Relaxed structures: P4/nmm HfSiS(001) on Cmcm HfSi2(010)

1 cell of HfSiS(001) on 1 of HfSi2(010), with [010] along [001]; the film is strained by +3.8% and +3.5% in the plane and −2.1% along its normal. The learned potential PET-MAD placed the film on the substrate, for up to three pairs of terminations. DFT then relaxed up to 6 Å on each side of the interface, with the rest of the substrate held and the rest of the film rigid, and the same atoms of each slab alone.

The interface (8 Hf, 4 S and 12 Si atoms), relaxed in r2SCAN+rVV10:
24
Lattice="3.6382 0 0 0 3.6495 0 0 0 43.2" pbc="T T F"
Si 2.729 0.003 7.549
Si 0.906 1.823 7.54
Hf 2.728 1.822 9.694
Si 0.909 3.647 10.354
Si 2.729 0 11.932
Hf 0.91 1.825 12.69
Si 0.91 0 14.79
Si 2.729 1.825 14.792
Hf 2.729 3.649 16.889
Si 0.911 1.824 17.647
Si 2.731 1.824 19.204
Hf 0.912 3.649 19.936
S 0.913 1.824 21.897
Hf 2.732 3.648 22.861
Si 2.732 1.823 24.938
Si 0.913 3.648 24.932
Hf 0.913 1.824 27.055
S 2.733 3.648 27.901
S 0.913 1.823 29.797
Hf 2.733 3.647 30.643
Si 0.911 0 32.747
Si 2.731 1.823 32.746
Hf 0.914 1.824 34.845
S 2.733 0 35.77

The strained slab of P4/nmm HfSiS(001) alone (4 Hf, 4 S and 4 Si atoms), relaxed in r2SCAN+rVV10:
12
Lattice="3.6382 0 0 0 3.6495 0 0 0 26.88" pbc="T T F"
S 0.919 1.822 6.519
Hf 2.738 3.647 7.444
Si 2.736 1.823 9.542
Si 0.917 3.646 9.543
Hf 0.919 1.821 11.646
S 2.738 3.645 12.492
S 0.919 1.82 14.388
Hf 2.738 3.644 15.234
Si 2.736 1.82 17.337
Si 0.917 3.647 17.338
Hf 0.919 1.821 19.436
S 2.739 3.647 20.361

The interface (8 Hf, 4 S and 12 Si atoms), relaxed in r2SCAN+rVV10:
24
Lattice="3.6382 0 0 0 3.6495 0 0 0 43.2" pbc="T T F"
Si 2.727 1.825 7.288
Hf 0.907 0 7.992
Si 2.725 0.003 10.065
Si 0.908 1.827 10.059
Hf 2.729 1.825 12.175
Si 0.91 0 12.933
Si 2.729 0 14.485
Hf 0.91 1.825 15.244
Si 2.728 1.823 17.371
Si 0.909 3.649 17.357
Hf 2.727 3.647 19.474
Si 0.908 1.822 20.033
S 2.725 3.643 22.168
Hf 0.905 1.818 23.026
Si 2.724 1.817 25.147
Si 0.905 3.642 25.146
Hf 2.724 3.642 27.269
S 0.905 1.817 28.115
S 2.724 3.642 30.01
Hf 0.905 1.816 30.857
Si 2.722 1.819 32.961
Si 0.903 3.642 32.959
Hf 2.725 3.643 35.059
S 0.906 1.819 35.983

The interface (8 Hf, 4 S and 12 Si atoms), relaxed in r2SCAN+rVV10:
24
Lattice="3.6382 0 0 0 3.6495 0 0 0 40.96" pbc="T T F"
Hf 2.725 3.647 6.511
Si 0.906 1.823 6.717
Si 2.728 1.821 8.504
Hf 0.909 3.647 9.347
Si 2.729 0 11.421
Si 0.91 1.825 11.419
Hf 2.729 1.825 13.521
Si 0.909 0 14.245
Si 2.731 0 15.811
Hf 0.918 1.824 16.581
Si 1.263 3.649 18.558
Si 2.814 1.824 18.68
S 0.856 3.649 20.746
Hf 2.682 1.824 21.575
Si 0.861 1.824 23.68
Si 2.686 3.649 23.678
Hf 0.864 3.649 25.796
S 2.684 1.823 26.642
S 0.864 3.648 28.537
Hf 2.683 1.823 29.384
Si 0.862 1.825 31.488
Si 2.682 3.648 31.486
Hf 0.865 3.649 33.586
S 2.684 1.825 34.51

The slab of Cmcm HfSi2(010) alone (4 Hf and 8 Si atoms), relaxed in r2SCAN+rVV10:
12
Lattice="3.6382 0 0 0 3.6495 0 0 0 25.6" pbc="T T F"
Hf 2.725 3.647 6.722
Si 0.906 1.823 6.928
Si 2.728 1.821 8.715
Hf 0.909 3.647 9.558
Si 2.729 0 11.632
Si 0.91 1.825 11.63
Hf 2.729 1.825 13.732
Si 0.91 0 14.483
Si 2.729 0 16.094
Hf 0.91 1.825 16.72
Si 0.91 0 18.926
Si 2.729 1.825 18.945
